Relaxed surfaces of Hf8Mo4ScSn3B20 (P-3m1)

Miller indices refer to the conventional cell with roughly a = 6.3 Å, c = 24.2 Å. A slab's termination, or an adsorbate's site, needn't be the most stable one. Unless it was free, the lattice is the bulk crystal's, which may come from another functional.

A (0001) slab with OH added as an adsorbate (40 B, 1 H, 16 Hf, 8 Mo, 1 O, 2 Sc and 6 Sn atoms), relaxed in r2SCAN with the first 64 atoms held:
74
Lattice="6.2675 0 0 -3.1337 5.4278 0 0 0 37.1177" pbc="T T F"
Sc 3.134 1.809 6.493
Sn 0 1.776 6.564
Sn -1.596 4.54 6.564
Sn 1.596 4.54 6.564
Mo 0 0 8.928
Mo -1.555 2.721 8.903
Mo 1.555 2.721 8.903
Mo 0 5.414 8.903
B 1.567 0.904 10.333
B 4.701 0.904 10.333
B 0 1.809 10.344
B 3.134 1.809 10.318
B 0 3.619 10.339
B 3.134 3.619 10.333
B -1.567 4.523 10.344
B 1.567 4.523 10.344
Hf 0 0 12.08
Hf 3.134 0.002 12.071
Hf 1.569 2.713 12.071
Hf 4.698 2.713 12.071
B 1.566 0.904 13.826
B 4.701 0.904 13.826
B 0 1.809 13.823
B 3.134 1.809 13.822
B 0 3.619 13.823
B 3.134 3.619 13.826
B -1.567 4.523 13.823
B 1.567 4.523 13.823
Hf 0 0 15.573
Hf 3.134 0 15.571
Hf -1.567 2.714 15.571
Hf 1.567 2.714 15.571
B 1.567 0.905 17.31
B 4.701 0.905 17.31
B 0 1.809 17.307
B 3.134 1.809 17.308
B 0 3.619 17.31
B 3.134 3.619 17.31
B -1.567 4.523 17.307
B 1.567 4.523 17.307
Hf 0 0 19.045
Hf 3.134 0 19.047
Hf -1.567 2.714 19.047
Hf 1.567 2.714 19.047
B 1.567 0.904 20.795
B 4.701 0.904 20.795
B 0 1.809 20.791
B 3.134 1.809 20.795
B 0 3.619 20.796
B 3.134 3.619 20.795
B -1.567 4.523 20.791
B 1.567 4.523 20.791
Hf 0 0 22.538
Hf -1.565 2.715 22.547
Hf 1.565 2.715 22.547
Hf 0 5.425 22.547
B 1.567 0.905 24.274
B 4.701 0.905 24.274
B 0 1.809 24.284
B 3.134 1.809 24.279
B 0 3.619 24.3
B 3.134 3.618 24.274
B -1.567 4.523 24.284
B 1.567 4.523 24.284
Mo 0 0 25.668
Mo 3.134 0.022 25.707
Mo 1.585 2.703 25.708
Mo 4.682 2.703 25.707
Sn 1.538 0.888 28.044
Sn 4.729 0.888 28.042
Sn 3.132 3.652 28.044
Sc -0.004 3.619 28.589
O 0.021 3.598 30.427
H 0.09 3.542 31.377

A (0001) slab (40 B, 16 Hf, 8 Mo, 2 Sc and 6 Sn atoms), relaxed in r2SCAN with the first 64 atoms held:
72
Lattice="6.2675 0 0 -3.1337 5.4278 0 0 0 37.1177" pbc="T T F"
Sc 3.134 1.809 6.493
Sn 0 1.776 6.564
Sn -1.596 4.54 6.564
Sn 1.596 4.54 6.564
Mo 0 0 8.928
Mo -1.555 2.721 8.903
Mo 1.555 2.721 8.903
Mo 0 5.414 8.903
B 1.567 0.904 10.333
B 4.701 0.904 10.333
B 0 1.809 10.344
B 3.134 1.809 10.318
B 0 3.619 10.339
B 3.134 3.619 10.333
B -1.567 4.523 10.344
B 1.567 4.523 10.344
Hf 0 0 12.08
Hf 3.134 0.002 12.071
Hf 1.569 2.713 12.071
Hf 4.698 2.713 12.071
B 1.566 0.904 13.826
B 4.701 0.904 13.826
B 0 1.809 13.823
B 3.134 1.809 13.822
B 0 3.619 13.823
B 3.134 3.619 13.826
B -1.567 4.523 13.823
B 1.567 4.523 13.823
Hf 0 0 15.573
Hf 3.134 0 15.571
Hf -1.567 2.714 15.571
Hf 1.567 2.714 15.571
B 1.567 0.905 17.31
B 4.701 0.905 17.31
B 0 1.809 17.307
B 3.134 1.809 17.308
B 0 3.619 17.31
B 3.134 3.619 17.31
B -1.567 4.523 17.307
B 1.567 4.523 17.307
Hf 0 0 19.045
Hf 3.134 0 19.047
Hf -1.567 2.714 19.047
Hf 1.567 2.714 19.047
B 1.567 0.904 20.795
B 4.701 0.904 20.795
B 0 1.809 20.791
B 3.134 1.809 20.795
B 0 3.619 20.796
B 3.134 3.619 20.795
B -1.567 4.523 20.791
B 1.567 4.523 20.791
Hf 0 0 22.538
Hf -1.565 2.715 22.547
Hf 1.565 2.715 22.547
Hf 0 5.425 22.547
B 1.567 0.905 24.274
B 4.701 0.905 24.274
B 0 1.809 24.284
B 3.134 1.809 24.279
B 0 3.619 24.3
B 3.134 3.618 24.274
B -1.567 4.523 24.284
B 1.567 4.523 24.284
Mo 0.001 -0.001 25.689
Mo 3.134 0.013 25.717
Mo 1.578 2.707 25.718
Mo 4.69 2.708 25.717
Sn 1.542 0.887 28.054
Sn 4.731 0.888 28.053
Sc 0.006 3.616 28.097
Sn 3.137 3.649 28.054

A (0001) slab with H2O added as an adsorbate (40 B, 2 H, 16 Hf, 8 Mo, 1 O, 2 Sc and 6 Sn atoms), relaxed in r2SCAN with the first 64 atoms held:
75
Lattice="6.2675 0 0 -3.1337 5.4278 0 0 0 37.1177" pbc="T T F"
Sc 3.134 1.809 6.493
Sn 0 1.776 6.564
Sn -1.596 4.54 6.564
Sn 1.596 4.54 6.564
Mo 0 0 8.928
Mo -1.555 2.721 8.903
Mo 1.555 2.721 8.903
Mo 0 5.414 8.903
B 1.567 0.904 10.333
B 4.701 0.904 10.333
B 0 1.809 10.344
B 3.134 1.809 10.318
B 0 3.619 10.339
B 3.134 3.619 10.333
B -1.567 4.523 10.344
B 1.567 4.523 10.344
Hf 0 0 12.08
Hf 3.134 0.002 12.071
Hf 1.569 2.713 12.071
Hf 4.698 2.713 12.071
B 1.566 0.904 13.826
B 4.701 0.904 13.826
B 0 1.809 13.823
B 3.134 1.809 13.822
B 0 3.619 13.823
B 3.134 3.619 13.826
B -1.567 4.523 13.823
B 1.567 4.523 13.823
Hf 0 0 15.573
Hf 3.134 0 15.571
Hf -1.567 2.714 15.571
Hf 1.567 2.714 15.571
B 1.567 0.905 17.31
B 4.701 0.905 17.31
B 0 1.809 17.307
B 3.134 1.809 17.308
B 0 3.619 17.31
B 3.134 3.619 17.31
B -1.567 4.523 17.307
B 1.567 4.523 17.307
Hf 0 0 19.045
Hf 3.134 0 19.047
Hf -1.567 2.714 19.047
Hf 1.567 2.714 19.047
B 1.567 0.904 20.795
B 4.701 0.904 20.795
B 0 1.809 20.791
B 3.134 1.809 20.795
B 0 3.619 20.796
B 3.134 3.619 20.795
B -1.567 4.523 20.791
B 1.567 4.523 20.791
Hf 0 0 22.538
Hf -1.565 2.715 22.547
Hf 1.565 2.715 22.547
Hf 0 5.425 22.547
B 1.567 0.905 24.274
B 4.701 0.905 24.274
B 0 1.809 24.284
B 3.134 1.809 24.279
B 0 3.619 24.3
B 3.134 3.618 24.274
B -1.567 4.523 24.284
B 1.567 4.523 24.284
Mo 3.132 0.012 25.713
Mo 1.577 2.707 25.713
Mo 4.691 2.709 25.716
Mo -3.134 5.427 25.686
Sn 1.537 0.892 28.039
Sn 4.726 0.881 28.029
Sn 3.137 3.648 28.032
Sc 0.027 3.633 28.198
O -0.357 3.418 30.434
H -0.532 2.47 30.541
H -1.214 3.851 30.56
